Relaxed structures: In0.9375Al0.0625As0.875Sb0.125/In0.25Al0.5Ga0.25As0.4375Sb0.5625 on In0.6875Ga0.3125As(001)

Each layer is strained to the substrate's lattice, and an alloy is one quasirandom cell.

Bulk In0.9375Al0.0625As0.875Sb0.125, strained in its (001) plane (1 Al, 14 As, 15 In and 2 Sb atoms), relaxed in r2SCAN+rVV10:
32
Lattice="8.4146 0 0 0 8.4146 0 0 0 12.5799" pbc="T T T"
In 4.207 4.204 0.786
In 4.22 8.413 0.803
In 8.403 0.08 0.895
In 0.002 4.122 0.877
As 2.13 0.012 2.388
As 6.285 0.012 2.388
As 2.138 4.193 2.413
As 6.277 4.193 2.411
In 6.286 6.338 3.941
In 2.141 2.088 3.981
In 6.273 2.076 3.96
In 2.127 6.326 3.962
As 8.401 2.082 5.475
As 8.4 6.334 5.476
As 4.22 1.981 5.573
As 4.22 6.43 5.573
In 4.282 4.194 6.967
In 8.324 4.209 6.987
In 0.003 0.001 7.078
Al 4.214 0.013 7.057
As 2.221 0.034 8.527
As 6.201 0.023 8.526
Sb 2.106 4.189 8.63
As 6.292 4.182 8.618
In 6.215 6.333 10.097
In 6.293 2.077 10.193
In 2.213 6.434 10.191
In 2.114 1.996 10.286
As 4.228 2.086 11.817
As 8.389 2.077 11.801
As 4.24 6.324 11.813
Sb 8.396 6.332 11.789

Bulk In0.25Al0.5Ga0.25As0.4375Sb0.5625, strained in its (001) plane (8 Al, 7 As, 4 Ga, 4 In and 9 Sb atoms), relaxed in r2SCAN+rVV10:
32
Lattice="8.4146 0 0 0 8.4146 0 0 0 12.2111" pbc="T T T"
Al 0.143 4.33 0.733
Al 4.067 4.338 0.747
In 0.02 8.314 0.814
Al 4.176 8.277 0.848
Sb 6.324 4.327 2.139
As 2.093 4.27 2.237
As 6.227 8.246 2.245
As 2.175 8.373 2.335
Ga 2.109 2.141 3.597
In 6.291 2.017 3.668
Ga 2.047 6.29 3.723
Al 6.413 6.367 3.802
As 0.045 6.267 5.201
Sb 4.194 6.261 5.227
Sb 4.087 2.147 5.304
Sb 0.105 2.153 5.28
Ga 0.034 4.332 6.756
Al 4.193 4.239 6.858
In 0.115 8.295 6.888
In 4.086 8.373 6.991
Sb 2.092 4.263 8.418
Sb 6.337 4.28 8.378
As 2.072 8.349 8.623
Sb 6.335 8.367 8.589
Ga 2.099 2.039 9.872
Al 6.302 2.17 9.966
Al 2.109 6.37 10.062
Al 6.296 6.264 10.167
As 0.043 6.236 11.422
Sb 4.159 2.087 11.528
Sb 0.037 2.18 11.453
As 4.153 6.329 11.505

A superlattice of the two layers (13 Al, 33 As, 6 Ga, 29 In and 15 Sb atoms), relaxed in r2SCAN:
96
Lattice="8.4146 0 0 0 8.4146 0 0 0 37.1826" pbc="T T T"
In 0.054 8.326 0.72
In 0.015 4.314 0.751
In 4.138 8.404 0.839
In 4.19 4.236 0.884
As 6.334 8.404 2.26
As 2.075 4.248 2.416
As 6.337 4.235 2.374
As 2.06 8.378 2.405
In 2.085 2.095 3.931
In 6.332 2.058 3.865
In 6.29 6.374 3.913
In 2.12 6.323 4.019
As 4.233 1.976 5.466
As 8.39 2.084 5.476
As 8.377 6.342 5.493
As 4.241 6.43 5.571
In 4.281 4.164 6.93
Al 4.219 0.036 7.016
In 8.314 4.21 6.991
In 0.002 0.007 7.084
As 2.235 0.046 8.508
As 6.191 0.032 8.509
Sb 2.114 4.189 8.626
As 6.275 4.177 8.61
In 6.217 6.337 10.079
In 6.293 2.074 10.182
In 2.225 6.449 10.188
In 2.117 1.99 10.292
As 4.241 2.067 11.814
As 8.379 2.052 11.799
As 4.255 6.339 11.814
Sb 8.394 6.344 11.791
In 4.215 4.198 13.336
In 8.414 4.109 13.435
In 4.264 8.413 13.415
In 8.363 0.079 13.516
As 2.147 4.162 14.945
As 2.136 0.023 14.952
As 6.273 4.176 14.974
As 6.28 0.014 15.091
In 2.128 6.306 16.46
In 2.173 2.084 16.557
In 6.25 2.135 16.631
In 6.283 6.262 16.577
As 0.049 6.214 18.038
As 0.034 2.173 18.072
As 4.151 6.314 18.149
As 4.178 2.071 18.272
Al 0.124 4.204 19.442
Al 4.092 4.237 19.508
In 0.032 8.39 19.529
Al 4.177 8.352 19.603
Sb 6.341 4.293 20.896
As 2.083 4.218 20.957
As 6.242 8.275 20.975
As 2.171 8.392 21.077
Ga 2.107 2.135 22.366
Ga 2.041 6.271 22.429
In 6.292 2.007 22.453
Al 6.424 6.371 22.514
As 0.047 6.267 23.934
Sb 4.197 6.26 23.94
Sb 4.082 2.143 24.075
Sb 0.11 2.152 24.054
Ga 0.034 4.341 25.512
Al 4.194 4.253 25.6
In 0.114 8.287 25.644
In 4.085 8.354 25.741
Sb 6.333 4.289 27.132
Sb 2.096 4.272 27.172
As 2.073 8.345 27.383
Sb 6.332 8.365 27.351
Ga 2.103 2.043 28.628
Al 6.3 2.177 28.722
Al 2.107 6.371 28.826
Al 6.296 6.264 28.931
Sb 0.038 2.193 30.213
As 0.042 6.237 30.19
Sb 4.16 2.097 30.292
As 4.151 6.331 30.268
Al 0.146 4.339 31.722
Al 4.062 4.348 31.732
In 0.013 8.323 31.786
Al 4.177 8.281 31.816
Sb 6.322 4.343 33.121
As 2.094 4.283 33.238
As 6.219 8.253 33.222
As 2.177 8.373 33.303
In 6.275 2.029 34.641
Ga 2.117 2.132 34.575
Ga 2.049 6.315 34.735
Al 6.405 6.379 34.793
Sb 0.1 2.114 36.234
As 0.029 6.323 36.192
Sb 4.203 6.305 36.246
Sb 4.083 2.129 36.289
